Relaxed surfaces of CaNiGa2 (Cmcm)

Miller indices refer to the conventional cell with roughly a = 4.1 Å, b = 10.3 Å, c = 6.8 Å. A slab's termination, or an adsorbate's site, needn't be the most stable one. Unless it was free, the lattice is the bulk crystal's, which may come from another functional.

A (130) slab (8 Ca, 16 Ga and 8 Ni atoms), relaxed in r2SCAN:
32
Lattice="6.889 0 0 0 7.9538 0 0 0 24.6962" pbc="T T F"
Ni 5.167 6.377 7.834
Ca 5.167 3.502 8.005
Ga 0.448 5.638 8.408
Ga 2.997 5.638 8.408
Ga 3.825 0.301 8.48
Ga 6.509 0.301 8.48
Ca 1.722 2.688 8.903
Ni 1.722 7.535 9.301
Ni 5.167 1.589 10.054
Ca 5.167 6.412 10.643
Ga 3.831 3.459 11.006
Ga 6.502 3.459 11.006
Ga 0.397 0.753 11.056
Ga 3.048 0.753 11.056
Ca 1.722 5.713 11.523
Ni 1.722 2.635 11.936
Ni 5.167 4.588 12.761
Ca 5.167 1.511 13.173
Ga 3.841 6.471 13.64
Ga 6.492 6.471 13.64
Ga 0.387 3.765 13.69
Ga 3.058 3.765 13.69
Ca 1.722 0.811 14.054
Ni 1.722 5.634 14.642
Ni 5.167 7.643 15.395
Ca 5.167 4.536 15.793
Ga 0.38 6.922 16.216
Ga 3.064 6.922 16.216
Ga 3.892 1.586 16.288
Ga 6.441 1.586 16.288
Ca 1.722 3.721 16.692
Ni 1.722 0.847 16.863
